Relaxed surfaces of BaAu2 (P6/mmm)

Miller indices refer to the conventional cell with roughly a = 4.8 Å, c = 4.2 Å. A slab's termination, or an adsorbate's site, needn't be the most stable one. Unless it was free, the lattice is the bulk crystal's, which may come from another functional.

A (10-11) slab (10 Au and 5 Ba atoms), relaxed in r2SCAN:
15
Lattice="4.8409 0 0 2.4205 5.9314 0 0 0 28.6513" pbc="T T F"
Au 2.42 0.608 8.145
Ba 4.841 2.923 8.45
Au 2.42 5.385 8.859
Au 2.42 3.43 10.849
Ba 4.841 5.915 11.372
Au 4.841 2.462 11.825
Au 4.841 0.52 13.837
Ba 2.42 2.973 14.326
Au 4.841 5.426 14.814
Au 4.841 3.484 16.827
Ba 4.841 0.031 17.279
Au 2.42 2.516 17.803
Au 2.42 0.561 19.793
Ba 4.841 3.023 20.201
Au 2.42 5.338 20.506

A (11-22) slab (40 Au and 20 Ba atoms), relaxed in r2SCAN:
60
Lattice="6.4062 0 0 0 16.7695 0 0 0 31.6532" pbc="T T F"
Ba 0.111 0 8.017
Au 3.454 1.395 8.147
Au 3.454 15.374 8.147
Au 1.399 2.764 9.447
Au 1.399 14.005 9.447
Ba 4.575 4.177 9.528
Ba 4.575 12.593 9.528
Au 1.464 5.514 9.766
Au 1.464 11.255 9.766
Au 5.948 1.405 11.043
Au 5.948 15.365 11.043
Ba 2.778 0 11.125
Au 5.9 7.004 11.059
Ba 2.672 8.385 11.075
Au 5.9 9.766 11.059
Au 4.133 2.79 12.637
Au 4.085 5.584 12.627
Au 4.085 11.186 12.627
Au 4.133 13.979 12.637
Ba 0.908 4.172 12.685
Ba 0.908 12.597 12.685
Ba 5.517 0 14.208
Au 2.285 6.99 14.225
Ba 5.479 8.385 14.226
Au 2.285 9.78 14.225
Au 2.338 1.404 14.275
Au 2.338 15.366 14.275
Au 0.464 2.791 15.827
Ba 3.667 4.21 15.827
Au 0.464 5.599 15.827
Au 0.464 11.17 15.827
Ba 3.667 12.559 15.827
Au 0.464 13.979 15.827
Ba 1.817 0 17.445
Au 4.996 1.404 17.378
Au 5.049 6.99 17.428
Ba 1.856 8.385 17.427
Au 5.049 9.78 17.428
Au 4.996 15.366 17.378
Au 3.202 2.79 19.016
Ba 0.02 4.172 18.968
Au 3.25 5.584 19.027
Au 3.25 11.186 19.027
Ba 0.02 12.597 18.968
Au 3.202 13.979 19.016
Ba 4.557 0 20.529
Au 1.386 1.405 20.61
Au 1.434 7.004 20.594
Ba 4.662 8.385 20.579
Au 1.434 9.766 20.594
Au 1.386 15.365 20.61
Au 5.871 5.514 21.887
Au 5.871 11.255 21.887
Ba 2.76 4.177 22.125
Ba 2.76 12.593 22.125
Au 5.935 2.764 22.206
Au 5.935 14.005 22.206
Au 3.88 1.395 23.506
Au 3.88 15.374 23.506
Ba 0.817 0 23.636

A (10-12) slab (16 Au and 8 Ba atoms), relaxed in r2SCAN:
24
Lattice="4.8409 0 0 0 9.376 0 0 0 30.1837" pbc="T T F"
Au 0 7.957 8.231
Ba 0 1.861 8.701
Au 0 5.29 9.242
Au 2.42 3.985 9.684
Ba 2.42 7.43 10.348
Au 2.42 1.523 11.009
Au 0 0.313 11.671
Ba 0 3.759 12.265
Au 0 7.179 12.903
Au 2.42 5.928 13.525
Ba 2.42 9.367 14.155
Au 2.42 3.439 14.784
Au 0 2.2 15.399
Ba 0 5.648 16.029
Au 0 9.087 16.658
Au 2.42 7.837 17.281
Ba 2.42 1.881 17.918
Au 2.42 5.326 18.513
Au 0 4.116 19.174
Ba 0 7.585 19.835
Au 0 1.654 20.5
Au 2.42 0.349 20.942
Ba 2.42 3.778 21.482
Au 2.42 7.058 21.953

A (20-21) slab (16 Au and 8 Ba atoms), relaxed in r2SCAN:
24
Lattice="4.8409 0 0 2.4205 9.3807 0 0 0 29.5515" pbc="T T F"
Au 4.841 0.478 7.941
Ba 4.841 7.464 8.351
Au 2.42 5.246 8.726
Au 4.841 4.38 9.778
Ba 2.42 1.928 10.003
Au 2.42 8.769 10.504
Au 4.841 8.162 11.667
Ba 2.42 5.636 11.99
Au 4.841 3.089 12.253
Au 2.42 2.45 13.487
Ba 4.841 0.014 13.86
Au 4.841 6.913 14.158
Au 2.42 6.234 15.393
Ba 4.841 3.752 15.691
Au 2.42 1.316 16.065
Au 4.841 0.677 17.298
Ba 4.841 7.51 17.562
Au 2.42 4.984 17.884
Au 4.841 4.378 19.048
Ba 2.42 1.838 19.549
Au 2.42 8.767 19.774
Au 4.841 7.9 20.826
Ba 2.42 5.683 21.2
Au 4.841 3.288 21.61
